Relaxed structures from a DFT study of Zn on In's site at the I2 stacking fault on (0001) in InN (P63mc)

They can include metastable forms and reference structures, such as a clean host or a free molecule. Learned potentials proposed many of the starting structures, and made any amorphous part.

A guest at one site (In95N96Zn, charge -1), relaxed in r2SCAN:
192
Lattice="10.6427 -6.1446 0 0 12.2892 0 -1.7738 -1.0241 22.9259" pbc="T T T"
N 5.322 -3.073 2.148
N 8.869 -3.072 2.149
N 0 0 2.146
N 3.548 0 2.145
N 7.095 0 2.146
N 1.774 3.073 2.145
N 5.322 3.073 2.145
N 8.87 3.073 2.149
N 0 6.145 2.148
N 3.548 6.145 2.146
N 7.096 6.145 2.149
N 1.774 9.217 2.149
In 8.87 -5.121 2.85
In 3.548 -2.047 2.848
In 7.095 -2.047 2.85
In 1.774 1.024 2.847
In 5.321 1.025 2.847
In 8.868 1.024 2.85
In 0.001 4.096 2.848
In 3.548 4.096 2.847
In 7.095 4.096 2.849
In 1.775 7.168 2.85
In 5.321 7.168 2.85
In 0.001 10.242 2.85
N 8.873 -5.12 5.015
N 3.548 -2.047 5.014
N 7.093 -2.045 5.015
N 1.776 1.025 5.009
N 5.319 1.026 5.009
N 8.866 1.024 5.016
N 0.001 4.096 5.014
N 3.548 4.094 5.009
N 7.094 4.096 5.014
N 1.776 7.166 5.015
N 5.32 7.166 5.016
N 0.002 10.244 5.015
In 5.32 -3.074 5.717
In 8.868 -3.07 5.717
In 0.007 0.004 5.726
In 3.548 0.003 5.722
In 7.088 0.004 5.726
In 1.776 3.071 5.722
In 5.319 3.071 5.722
In 8.87 3.074 5.717
In -0.002 6.145 5.717
In 3.548 6.136 5.726
In 7.097 6.145 5.717
In 1.775 9.215 5.717
N 5.32 -3.078 7.88
N 8.865 -3.068 7.88
N 0.015 0.009 7.888
N 3.548 0 7.878
N 7.081 0.009 7.888
N 1.773 3.073 7.878
N 5.322 3.073 7.878
N 8.874 3.077 7.88
N -0.005 6.147 7.88
N 3.548 6.128 7.888
N 7.101 6.147 7.88
N 1.775 9.211 7.88
In 8.877 -5.118 8.586
In 3.548 -2.047 8.583
In 7.089 -2.042 8.586
In 1.795 1.036 8.63
In 5.301 1.036 8.63
In 8.861 1.027 8.586
In 0.001 4.096 8.583
In 3.548 4.073 8.63
In 7.094 4.096 8.584
In 1.776 7.161 8.586
In 5.32 7.161 8.586
In 0.007 10.247 8.586
N 8.882 -5.112 10.756
N 3.548 -2.053 10.752
N 7.082 -2.041 10.756
N 8.857 1.032 10.756
N 1.846 1.065 10.781
N 5.25 1.065 10.781
N 3.548 4.014 10.781
N -0.004 4.098 10.752
N 7.099 4.099 10.752
N 1.773 7.153 10.756
N 5.322 7.154 10.756
N 0.014 10.248 10.756
In 7.095 -4.096 11.449
In 1.793 -0.978 11.445
In 5.303 -0.978 11.445
In 8.866 -1.023 11.448
In 0.049 2.041 11.445
In 7.046 2.041 11.445
In 1.804 5.081 11.445
In 5.291 5.081 11.445
In 8.872 5.122 11.448
In 0 8.193 11.449
In 3.548 8.189 11.448
Zn 3.547 2.048 11.454
N 3.548 2.048 13.541
N 7.095 -4.097 13.626
N 1.775 -1.025 13.625
N 5.32 -1.025 13.625
N 8.868 -1.024 13.625
N 0.001 2.049 13.625
N 7.095 2.049 13.625
N 1.773 5.119 13.625
N 5.322 5.119 13.625
N 8.87 5.121 13.625
N 0 8.192 13.626
N 3.548 8.191 13.625
In 5.32 -3.068 14.313
In 8.874 -3.074 14.313
In 0.003 0.002 14.314
In 3.547 0.037 14.282
In 7.091 0.002 14.314
In 1.806 3.053 14.282
In 5.289 3.053 14.281
In 8.864 3.071 14.313
In 0.004 6.14 14.313
In 3.547 6.14 14.314
In 7.091 6.14 14.313
In 1.775 9.221 14.313
N 5.321 -3.073 16.488
N 8.868 -3.072 16.488
N 0 -0.001 16.488
N 3.548 0.002 16.472
N 7.095 -0.001 16.488
N 1.776 3.07 16.472
N 5.319 3.07 16.472
N 8.869 3.072 16.488
N 0 6.144 16.488
N 3.548 6.144 16.488
N 7.095 6.144 16.488
N 1.774 9.216 16.488
In 7.095 -4.097 17.174
In 1.779 -1.021 17.167
In 5.316 -1.021 17.167
In 8.868 -1.024 17.175
In 3.548 2.048 17.167
In 0.005 2.051 17.167
In 7.09 2.051 17.167
In 1.774 5.114 17.167
In 5.321 5.114 17.167
In 8.869 5.12 17.175
In 0 8.192 17.174
In 3.548 8.191 17.175
N 7.095 -4.097 19.348
N 1.775 -1.024 19.343
N 5.321 -1.024 19.343
N 8.869 -1.024 19.348
N 0.001 2.049 19.343
N 3.548 2.048 19.344
N 7.095 2.048 19.343
N 1.774 5.12 19.343
N 5.322 5.119 19.343
N 8.869 5.12 19.348
N 0 8.192 19.348
N 3.548 8.192 19.348
In 5.321 -3.071 20.038
In 8.87 -3.073 20.037
In 0.001 0 20.035
In 3.548 0 20.036
In 7.094 0 20.036
In 1.774 3.072 20.036
In 5.321 3.072 20.037
In 8.868 3.071 20.038
In 0.001 6.144 20.038
In 3.548 6.143 20.036
In 7.094 6.144 20.038
In 1.774 9.217 20.037
N 5.321 -3.072 22.209
N 8.869 -3.072 22.209
N 0 0 22.207
N 3.548 0 22.207
N 7.095 0 22.208
N 1.774 3.072 22.207
N 5.322 3.072 22.208
N 8.869 3.072 22.209
N 0 6.144 22.209
N 3.548 6.144 22.208
N 7.095 6.145 22.209
N 1.774 9.216 22.209
In 7.095 -4.096 22.906
In 1.774 -1.024 22.903
In 5.321 -1.024 22.904
In 8.869 -1.024 22.905
In 0 2.048 22.903
In 3.548 2.048 22.903
In 7.095 2.048 22.906
In 1.774 5.12 22.904
In 5.321 5.12 22.906
In 8.869 5.12 22.904
In 0 8.192 22.906
In 3.548 8.192 22.905

A guest at one site (In95N96Zn, charge -1), relaxed in r2SCAN:
192
Lattice="10.6427 -6.1446 0 0 12.2892 0 -1.7738 -1.0241 22.9259" pbc="T T T"
N 0 -0.001 2.141
N 3.549 -0.001 2.142
N 1.774 3.073 2.142
N 5.32 -3.072 2.154
N 8.871 -3.074 2.154
N 7.094 0.001 2.154
N 5.32 3.071 2.154
N 8.871 3.073 2.154
N 0 6.142 2.154
N 3.548 6.142 2.154
N 7.097 6.146 2.154
N 1.774 9.218 2.154
In 1.774 1.024 2.845
In 8.876 -5.123 2.86
In 3.547 -2.042 2.86
In 7.096 -2.049 2.855
In 5.316 1.021 2.86
In 8.869 1.024 2.857
In 0.005 4.092 2.86
In 3.543 4.092 2.86
In 7.095 4.096 2.855
In 1.774 7.169 2.855
In 5.322 7.168 2.857
In 0.002 10.247 2.86
N 8.88 -5.124 5.021
N 3.545 -2.038 5.022
N 7.094 -2.048 5.019
N 1.774 1.024 4.991
N 5.311 1.021 5.022
N 8.87 1.024 5.022
N 0.008 4.088 5.021
N 3.54 4.088 5.022
N 7.097 4.097 5.019
N 1.774 7.167 5.019
N 5.322 7.168 5.022
N 0.004 10.251 5.021
In 5.315 -3.068 5.721
In 8.871 -3.074 5.719
In 7.088 0.003 5.721
In 5.321 3.071 5.719
In 8.876 3.077 5.721
In 0.002 6.136 5.721
In 3.547 6.136 5.721
In 7.104 6.148 5.721
In 1.774 9.218 5.719
In 0.025 0.013 5.761
In 3.524 0.014 5.761
In 1.774 3.044 5.761
N 5.309 -3.065 7.885
N 8.866 -3.07 7.882
N 0.073 0.041 7.908
N 3.476 0.041 7.908
N 7.083 0.008 7.885
N 1.775 2.989 7.908
N 5.327 3.074 7.882
N 8.883 3.079 7.885
N 0 6.129 7.885
N 3.549 6.129 7.885
N 7.109 6.152 7.885
N 1.775 9.212 7.882
In 8.919 -5.128 8.568
In 3.53 -2.002 8.568
In 7.093 -2.047 8.572
Zn 1.774 1.024 8.582
In 5.273 1.017 8.568
In 8.87 1.024 8.571
In 0.032 4.057 8.568
In 3.518 4.057 8.568
In 7.099 4.098 8.572
In 1.774 7.165 8.572
In 5.322 7.168 8.572
In 0.019 10.287 8.568
N 8.871 -5.12 10.747
N 3.547 -2.048 10.747
N 7.095 -2.048 10.749
N 1.774 1.024 10.666
N 5.321 1.025 10.747
N 8.87 1.024 10.748
N 0 4.095 10.747
N 3.549 4.095 10.747
N 7.097 4.097 10.749
N 1.774 7.167 10.749
N 5.322 7.169 10.748
N 0.002 10.241 10.747
In 7.101 -4.099 11.439
In 1.774 -0.988 11.408
In 5.318 -1.022 11.441
In 8.874 -1.028 11.439
In 0.032 2.03 11.408
In 3.517 2.03 11.408
In 7.09 2.046 11.439
In 1.774 5.116 11.441
In 5.317 5.117 11.439
In 8.873 5.122 11.441
In 0.001 8.198 11.439
In 3.547 8.198 11.439
N 7.096 -4.097 13.62
N 1.774 -1.021 13.605
N 5.322 -1.024 13.622
N 8.87 -1.024 13.62
N 0.003 2.047 13.605
N 3.546 2.047 13.605
N 7.095 2.048 13.62
N 1.774 5.121 13.621
N 5.321 5.121 13.62
N 8.869 5.12 13.622
N 0 8.193 13.62
N 3.548 8.193 13.62
In 5.322 -3.072 14.313
In 8.876 -3.076 14.306
In 0.004 0.002 14.306
In 3.544 0.002 14.306
In 7.096 -0.001 14.314
In 1.774 3.068 14.306
In 5.315 3.069 14.305
In 8.869 3.072 14.314
In 0.001 6.145 14.313
In 3.547 6.145 14.314
In 7.095 6.144 14.314
In 1.774 9.224 14.306
N 5.322 -3.072 16.486
N 8.87 -3.072 16.482
N 0.001 0 16.482
N 3.548 0 16.482
N 7.096 0 16.486
N 1.774 3.072 16.482
N 5.321 3.072 16.481
N 8.869 3.072 16.487
N 0 6.145 16.486
N 3.548 6.145 16.486
N 7.095 6.145 16.487
N 1.774 9.218 16.482
In 7.096 -4.095 17.175
In 1.775 -1.024 17.174
In 5.321 -1.023 17.176
In 8.869 -1.025 17.176
In 0.001 2.048 17.174
In 3.548 2.048 17.174
In 7.094 2.049 17.176
In 1.774 5.119 17.176
In 5.321 5.119 17.176
In 8.87 5.121 17.175
In 0.001 8.193 17.175
In 3.547 8.193 17.176
N 7.095 -4.096 19.346
N 1.775 -1.024 19.345
N 5.322 -1.024 19.347
N 8.869 -1.024 19.347
N 0.001 2.049 19.345
N 3.549 2.049 19.346
N 7.094 2.048 19.347
N 1.774 5.121 19.347
N 5.321 5.12 19.347
N 8.869 5.12 19.346
N 0.001 8.192 19.347
N 3.548 8.193 19.347
In 5.322 -3.072 20.045
In 8.869 -3.072 20.042
In 0.001 0 20.04
In 3.548 0.001 20.042
In 7.095 0 20.044
In 1.775 3.072 20.042
In 5.321 3.072 20.045
In 8.869 3.071 20.042
In 0 6.144 20.045
In 3.548 6.145 20.045
In 7.095 6.145 20.041
In 1.774 9.216 20.042
N 5.321 -3.072 22.213
N 8.868 -3.072 22.21
N 0 0 22.207
N 3.549 0.001 22.209
N 7.095 0 22.213
N 1.776 3.073 22.209
N 5.322 3.072 22.214
N 8.869 3.07 22.209
N 0 6.144 22.213
N 3.548 6.144 22.213
N 7.094 6.145 22.209
N 1.774 9.215 22.21
In 7.096 -4.097 22.914
In 1.775 -1.025 22.906
In 5.321 -1.024 22.914
In 0 2.049 22.906
In 3.547 2.048 22.914
In 7.097 2.048 22.914
In -1.774 5.119 22.914
In 1.774 5.119 22.914
In 5.323 5.121 22.914
In 8.869 5.12 22.906
In 0 8.193 22.914
In 3.547 8.193 22.914

A guest at one site (In95N96Zn, charge -1), relaxed in r2SCAN:
192
Lattice="10.6427 -6.1446 0 0 12.2892 0 -1.7738 -1.0241 22.9259" pbc="T T T"
N 5.322 -3.072 2.145
N 8.87 -3.072 2.144
N 0.001 0 2.144
N 3.548 0 2.144
N 7.096 0 2.146
N 1.775 3.072 2.144
N 5.322 3.072 2.144
N 8.87 3.072 2.145
N 0.001 6.144 2.145
N 3.548 6.144 2.146
N 7.096 6.145 2.145
N 1.775 9.217 2.144
In 8.87 -5.12 2.841
In 3.548 -2.048 2.841
In 7.096 -2.049 2.841
In 1.775 1.024 2.841
In 5.322 1.025 2.842
In 8.87 1.024 2.842
In 0.001 4.096 2.841
In 3.548 4.096 2.842
In 7.096 4.096 2.841
In 1.774 7.169 2.841
In 5.322 7.169 2.842
In 0.001 10.241 2.841
N 8.87 -5.121 5.01
N 3.547 -2.047 5.01
N 7.095 -2.049 5.01
N 1.774 1.024 5.01
N 5.322 1.025 5.011
N 8.871 1.024 5.01
N 0.001 4.095 5.01
N 3.549 4.095 5.011
N 7.097 4.097 5.009
N 1.774 7.169 5.01
N 5.322 7.17 5.01
N 0.001 10.241 5.01
In 5.32 -3.071 5.712
In 8.87 -3.073 5.712
In 0.001 0 5.712
In 3.548 0 5.712
In 7.096 0 5.709
In 1.775 3.072 5.712
In 5.324 3.074 5.712
In 8.87 3.073 5.712
In 0.001 6.142 5.712
In 3.548 6.145 5.709
In 7.097 6.145 5.712
In 1.774 9.217 5.712
N 5.317 -3.069 7.878
N 8.868 -3.073 7.877
N 0.001 0 7.876
N 3.549 0.002 7.877
N 7.096 0 7.874
N 1.776 3.071 7.877
N 5.328 3.076 7.878
N 8.871 3.072 7.877
N 0.001 6.138 7.878
N 3.549 6.145 7.874
N 7.096 6.146 7.877
N 1.773 9.216 7.877
In 8.872 -5.122 8.589
In 3.542 -2.044 8.592
In 7.094 -2.048 8.581
In 1.773 1.023 8.589
In 5.324 1.026 8.581
In 8.871 1.022 8.581
In 0.001 4.089 8.592
In 3.551 4.097 8.581
In 7.103 4.1 8.592
In 1.774 7.167 8.581
In 5.321 7.17 8.581
In 0.001 10.243 8.589
N 7.09 -2.046 10.75
N 5.327 1.028 10.75
N 8.871 1.018 10.75
N 3.554 4.099 10.75
N 1.774 7.163 10.75
N 5.317 7.173 10.75
N 8.869 -5.12 10.751
N 3.534 -2.04 10.76
N 1.775 1.025 10.751
N 0.001 4.08 10.76
N 7.111 4.105 10.76
N 0.001 10.241 10.751
In 7.097 -4.097 11.459
In 1.754 -1.012 11.508
In 5.314 -1.021 11.463
In 8.871 -1.032 11.463
In 0.001 2.024 11.508
In 3.548 2.048 11.459
In 7.103 2.054 11.463
In 1.773 5.112 11.463
In 5.33 5.123 11.463
In 8.891 5.132 11.508
In 0.001 8.194 11.459
In 3.542 8.198 11.463
N 7.09 -4.093 13.627
N 5.309 -1.015 13.633
N 8.868 -1.04 13.633
N 3.554 2.051 13.627
N 7.11 2.054 13.633
N 1.776 5.105 13.633
N 5.335 5.129 13.633
N 0.001 8.186 13.627
N 3.534 8.199 13.633
N 1.704 -0.984 13.661
N 0.001 1.966 13.661
N 8.94 5.161 13.661
In 5.318 -3.07 14.322
In 8.897 -3.113 14.319
Zn 0 0 14.33
In 3.5 -0.005 14.319
In 7.096 0 14.323
In 1.747 3.032 14.319
In 5.326 3.074 14.322
In 8.89 3.116 14.319
In 0 6.14 14.322
In 3.548 6.144 14.323
In 7.144 6.14 14.319
In 1.754 9.261 14.319
N 0 0 16.408
N 5.321 -3.072 16.492
N 8.869 -3.073 16.492
N 3.548 0.001 16.492
N 7.096 0 16.494
N 1.775 3.071 16.492
N 5.323 3.073 16.492
N 8.87 3.071 16.492
N 0 6.143 16.492
N 3.548 6.144 16.494
N 7.096 6.145 16.492
N 1.773 9.216 16.492
In 1.743 -1.006 17.14
In 0.001 2.011 17.14
In 8.901 5.139 17.14
In 7.097 -4.097 17.174
In 5.316 -1.022 17.175
In 8.87 -1.031 17.175
In 3.547 2.047 17.174
In 7.1 2.051 17.175
In 1.774 5.114 17.175
In 5.327 5.123 17.175
In 0 8.194 17.175
In 3.543 8.196 17.175
N 7.095 -4.096 19.35
N 1.772 -1.023 19.332
N 5.322 -1.024 19.35
N 8.869 -1.024 19.35
N 0.001 2.045 19.332
N 3.549 2.048 19.35
N 7.096 2.048 19.35
N 1.774 5.12 19.35
N 5.322 5.12 19.35
N 8.872 5.121 19.332
N 0.001 8.191 19.35
N 3.548 8.192 19.35
In 5.322 -3.073 20.037
In 8.875 -3.076 20.029
In 0 0 20.027
In 3.542 -0.003 20.029
In 7.096 0 20.037
In 1.769 3.068 20.029
In 5.322 3.072 20.037
In 8.87 3.079 20.028
In 0 6.145 20.037
In 3.548 6.144 20.037
In 7.102 6.141 20.028
In 1.774 9.223 20.029
N 5.322 -3.072 22.21
N 8.87 -3.073 22.205
N 0.001 0 22.204
N 3.547 -0.001 22.205
N 7.096 0 22.21
N 1.774 3.072 22.205
N 5.322 3.072 22.21
N 8.869 3.073 22.205
N 0.001 6.144 22.21
N 3.548 6.144 22.21
N 7.097 6.144 22.205
N 1.774 9.218 22.205
In 7.097 -4.097 22.898
In 1.774 -1.024 22.898
In 5.321 -1.023 22.9
In 8.869 -1.026 22.9
In 0.001 2.047 22.898
In 3.547 2.047 22.898
In 7.097 2.049 22.899
In 1.774 5.119 22.9
In 5.323 5.121 22.899
In 0.001 8.194 22.898
In 3.547 8.193 22.899
In -1.772 11.265 22.898

A guest at one site (In95N96Zn, charge -1), relaxed in r2SCAN:
192
Lattice="10.6427 -6.1446 0 0 12.2892 0 -1.7738 -1.0241 22.9259" pbc="T T T"
In 8.87 -3.078 -0.001
In 3.541 0.003 -0.001
In 1.773 3.066 -0.001
In 8.874 3.077 -0.001
In 7.101 6.148 -0.001
In 1.769 9.222 -0.001
N 0 0.001 2.131
N 5.323 -3.073 2.157
N 8.872 -3.083 2.16
N 3.537 0.004 2.161
N 7.095 0.001 2.161
N 1.771 3.062 2.161
N 5.32 3.072 2.157
N 8.877 3.081 2.16
N 0 6.147 2.157
N 3.548 6.145 2.161
N 7.106 6.148 2.16
N 1.766 9.226 2.16
In 8.893 -5.134 2.901
In 7.102 -2.053 2.86
In 3.547 -2.047 2.856
In 1.75 1.011 2.902
In 5.314 1.021 2.86
In 8.87 1.033 2.86
In 0 4.096 2.856
In 3.541 4.092 2.86
In 7.096 4.097 2.856
In 1.773 7.178 2.86
In 5.329 7.166 2.86
In 0 10.269 2.901
N 8.94 -5.161 5.049
N 3.554 -2.051 5.019
N 7.109 -2.055 5.024
N 1.703 0.983 5.049
N 5.309 1.016 5.024
N 8.868 1.04 5.024
N 0 4.104 5.019
N 3.534 4.09 5.024
N 7.089 4.093 5.019
N 1.775 7.185 5.024
N 5.334 7.16 5.024
N 0 10.323 5.049
In 5.325 -3.074 5.708
In 8.89 -3.116 5.703
Zn 0 0.001 5.72
In 3.499 0.005 5.703
In 7.095 0 5.707
In 1.754 3.029 5.703
In 5.318 3.07 5.708
In 8.897 3.113 5.703
In 0 6.149 5.708
In 3.548 6.145 5.707
In 7.144 6.149 5.703
In 1.746 9.257 5.703
N 0 0 7.794
N 5.323 -3.073 7.878
N 8.871 -3.072 7.876
N 3.547 -0.001 7.876
N 7.096 0 7.878
N 1.773 3.073 7.876
N 5.32 3.072 7.878
N 8.868 3.074 7.876
N 0 6.147 7.878
N 3.548 6.145 7.878
N 7.096 6.144 7.876
N 1.775 9.218 7.876
In 8.9 -5.138 8.528
In 1.743 1.006 8.528
In 0 10.277 8.528
In 7.101 -2.051 8.563
In 3.547 -2.047 8.563
In 5.316 1.021 8.563
In 8.869 1.031 8.562
In 0 4.095 8.563
In 3.542 4.093 8.563
In 7.096 4.097 8.563
In 1.774 7.176 8.563
In 5.327 7.166 8.563
N 8.871 -5.121 10.726
N 3.549 -2.049 10.744
N 7.096 -2.048 10.743
N 1.772 1.023 10.726
N 5.321 1.024 10.743
N 8.869 1.025 10.743
N 0 4.098 10.744
N 3.547 4.097 10.743
N 7.094 4.096 10.744
N 1.774 7.17 10.743
N 5.322 7.168 10.743
N 0 10.244 10.726
In 7.102 -4.1 11.431
In 1.77 -1.022 11.43
In 5.322 -1.025 11.44
In 8.87 -1.023 11.44
In 0 2.044 11.43
In 3.54 2.044 11.431
In 7.094 2.048 11.44
In 1.773 5.122 11.44
In 5.321 5.12 11.44
In 8.873 5.123 11.43
In 0 8.201 11.431
In 3.549 8.193 11.44
N 7.096 -4.096 13.614
N 1.774 -1.023 13.613
N 5.322 -1.024 13.619
N 8.869 -1.023 13.619
N 0 2.049 13.613
N 3.546 2.048 13.613
N 7.094 2.048 13.619
N 1.774 5.121 13.619
N 5.321 5.121 13.619
N 8.869 5.121 13.613
N 0 8.194 13.614
N 3.548 8.193 13.619
In 5.323 -3.073 14.315
In 8.87 -3.072 14.313
In 0 0.001 14.311
In 3.547 0 14.314
In 7.095 0 14.317
In 1.773 3.072 14.314
In 5.319 3.071 14.314
In 8.869 3.074 14.313
In 0 6.147 14.315
In 3.547 6.145 14.317
In 7.096 6.145 14.313
In 1.774 9.218 14.313
N 5.321 -3.072 16.486
N 8.869 -3.071 16.484
N 0.001 0.001 16.483
N 3.548 0.001 16.485
N 7.095 0 16.488
N 1.774 3.073 16.485
N 5.32 3.072 16.485
N 8.869 3.072 16.484
N 0 6.145 16.486
N 3.547 6.146 16.488
N 7.095 6.146 16.484
N 1.774 9.217 16.484
In 7.096 -4.095 17.181
In 1.774 -1.024 17.18
In 5.321 -1.024 17.183
In 8.869 -1.024 17.183
In 0 2.049 17.18
In 3.547 2.049 17.184
In 7.095 2.049 17.18
In 1.773 5.121 17.183
In 5.321 5.121 17.18
In 8.869 5.121 17.178
In 0.001 8.194 17.181
In 3.548 8.194 17.183
N 7.096 -4.094 19.348
N 1.775 -1.024 19.348
N 7.094 2.049 19.348
N 0 2.05 19.348
N 5.32 5.12 19.348
N 8.869 5.121 19.345
N 0.002 8.193 19.348
N 5.321 -1.023 19.352
N 8.869 -1.023 19.352
N 3.547 2.049 19.352
N 1.774 5.121 19.352
N 3.548 8.194 19.352
In 0.001 0.001 20.045
In 8.869 3.073 20.045
In 7.095 6.145 20.045
In 5.323 -3.072 20.053
In 8.869 -3.072 20.053
In 3.547 0 20.053
In 7.095 0.002 20.052
In 1.773 3.073 20.053
In 5.322 3.073 20.053
In 0 6.146 20.053
In 3.548 6.144 20.052
In 1.773 9.218 20.053
N 5.323 -3.073 22.219
N 8.869 -3.074 22.218
N 0 0.001 22.206
N 3.546 -0.001 22.219
N 7.095 0.003 22.218
N 1.772 3.072 22.219
N 5.323 3.074 22.218
N 8.869 3.072 22.206
N 0 6.147 22.219
N 3.549 6.144 22.218
N 7.095 6.145 22.206
N 1.772 9.218 22.218
In 8.869 -7.168 22.911
In 3.547 -4.096 22.919
In 5.321 -1.023 22.922
In 3.548 2.049 22.919
In -1.774 5.121 22.919
In 1.774 5.121 22.922

A guest at one site (In95N96Zn, charge -1), relaxed in r2SCAN:
192
Lattice="10.6427 -6.1446 0 0 12.2892 0 -1.7738 -1.0241 22.9259" pbc="T T T"
N 5.322 -3.072 2.149
N 8.869 -3.071 2.148
N 0.003 0.002 2.132
N 3.547 0.002 2.132
N 7.096 0.001 2.149
N 1.775 3.07 2.132
N 5.323 3.073 2.148
N 8.87 3.073 2.149
N 0.001 6.145 2.149
N 3.549 6.145 2.149
N 7.096 6.145 2.149
N 1.775 9.216 2.148
In 8.875 -5.123 2.827
In 3.548 -2.041 2.828
In 7.096 -2.048 2.835
In 1.775 1.025 2.826
In 5.317 1.022 2.828
In 8.87 1.024 2.835
In 0.006 4.093 2.828
In 3.543 4.093 2.828
In 7.096 4.097 2.835
In 1.775 7.169 2.835
In 5.322 7.169 2.835
In 0.001 10.248 2.827
N 8.87 -5.12 5.004
N 3.549 -2.047 5.004
N 7.096 -2.047 5.009
N 1.775 1.025 5.003
N 5.322 1.024 5.004
N 8.87 1.024 5.009
N 0.002 4.097 5.004
N 3.548 4.097 5.004
N 7.096 4.097 5.009
N 1.775 7.169 5.009
N 5.322 7.169 5.009
N 0.001 10.242 5.004
In 5.321 -3.071 5.698
In 8.871 -3.072 5.696
In 0.002 0.001 5.696
In 3.548 0.001 5.697
In 7.095 0.001 5.699
In 1.775 3.072 5.697
In 5.321 3.072 5.697
In 8.871 3.073 5.698
In 0.001 6.144 5.698
In 3.549 6.144 5.699
In 7.097 6.146 5.698
In 1.775 9.218 5.696
N 5.323 -3.072 7.869
N 8.87 -3.071 7.868
N 0.001 0.001 7.867
N 3.549 0 7.868
N 7.096 0.001 7.871
N 1.775 3.074 7.868
N 5.321 3.072 7.868
N 8.87 3.073 7.869
N 0.001 6.146 7.869
N 3.549 6.145 7.871
N 7.096 6.145 7.869
N 1.775 9.217 7.868
In 8.87 -5.12 8.566
In 3.549 -2.048 8.568
In 7.096 -2.048 8.569
In 1.775 1.025 8.566
In 5.322 1.025 8.57
In 8.87 1.025 8.57
In 0.001 4.098 8.568
In 3.548 4.096 8.57
In 7.095 4.096 8.567
In 1.775 7.17 8.569
In 5.322 7.169 8.57
In 0.001 10.241 8.566
N 8.869 -5.12 10.739
N 3.55 -2.049 10.741
N 7.096 -2.048 10.744
N 1.775 1.025 10.739
N 5.322 1.025 10.745
N 8.87 1.024 10.745
N 0.001 4.099 10.741
N 3.548 4.096 10.745
N 7.094 4.096 10.741
N 1.774 7.169 10.744
N 5.322 7.169 10.745
N 0.001 10.241 10.739
In 1.775 -1.024 11.447
In 0.001 2.049 11.447
In 8.869 5.12 11.447
In 7.097 -4.097 11.455
In 5.322 -1.024 11.454
In 8.869 -1.024 11.455
In 3.547 2.048 11.455
In 7.096 2.049 11.455
In 1.774 5.121 11.454
In 5.322 5.121 11.455
In 0.001 8.194 11.455
In 3.548 8.193 11.455
N 7.097 -4.097 13.626
N 1.774 -1.024 13.614
N 5.32 -1.023 13.626
N 8.869 -1.026 13.626
N 0 2.049 13.614
N 3.546 2.047 13.626
N 7.097 2.049 13.626
N 1.774 5.119 13.626
N 5.323 5.121 13.626
N 8.869 5.12 13.614
N 0 8.195 13.626
N 3.546 8.194 13.626
In 5.322 -3.073 14.333
In 8.874 -3.076 14.338
In 0 0 14.325
In 3.542 -0.003 14.338
In 7.095 0 14.335
In 1.769 3.068 14.338
In 5.321 3.072 14.333
In 8.87 3.079 14.338
In 0 6.146 14.333
In 3.548 6.145 14.335
In 7.101 6.142 14.338
In 1.773 9.224 14.338
N 5.32 -3.071 16.497
N 8.877 -3.08 16.5
N 0 0 16.47
N 3.537 -0.003 16.5
N 7.095 0 16.5
N 1.766 3.064 16.5
N 5.323 3.073 16.497
N 8.872 3.083 16.5
N 0 6.143 16.497
N 3.548 6.145 16.5
N 7.106 6.141 16.5
N 1.771 9.228 16.5
In 7.097 -4.097 17.196
In 1.75 -1.01 17.241
In 5.314 -1.021 17.2
In 8.87 -1.033 17.2
In 0 2.02 17.241
In 3.546 2.047 17.196
In 7.102 2.053 17.2
In 1.773 5.112 17.2
In 5.329 5.124 17.2
In 8.893 5.134 17.241
In 0 8.194 17.196
In 3.541 8.198 17.2
N 7.09 -4.093 19.359
N 1.703 -0.983 19.389
N 5.309 -1.015 19.364
N 8.868 -1.04 19.364
N 0.001 1.966 19.389
N 3.554 2.052 19.359
N 7.11 2.055 19.364
N 1.775 5.105 19.364
N 5.335 5.129 19.364
N 8.94 5.162 19.389
N 0 8.186 19.359
N 3.534 8.2 19.364
In 5.318 -3.07 20.047
In 8.898 -3.112 20.043
In 3.499 -0.005 20.043
In 7.095 0 20.047
In 1.746 3.032 20.043
In 5.325 3.074 20.047
In 8.889 3.117 20.043
In 0 6.14 20.047
In 3.548 6.145 20.047
In 7.144 6.14 20.043
In 1.754 9.261 20.043
Zn 0 0 20.061
N 0 0 22.137
N 5.321 -3.071 22.218
N 8.869 -3.073 22.217
N 3.548 0.001 22.217
N 7.096 0 22.219
N 1.775 3.072 22.217
N 5.323 3.073 22.218
N 8.87 3.072 22.217
N 0 6.143 22.218
N 3.548 6.145 22.219
N 7.096 6.146 22.217
N 1.773 9.217 22.217
In 3.543 -4.093 22.9
In 7.097 -4.097 22.899
In -1.742 -1.006 22.866
In 1.743 -1.006 22.866
In 5.316 -1.021 22.899
In 0.001 2.012 22.866
In 3.547 2.048 22.899
In 7.101 2.052 22.9
In -1.773 5.115 22.899
In 1.774 5.115 22.899
In 5.327 5.123 22.9
In 0.001 8.195 22.899
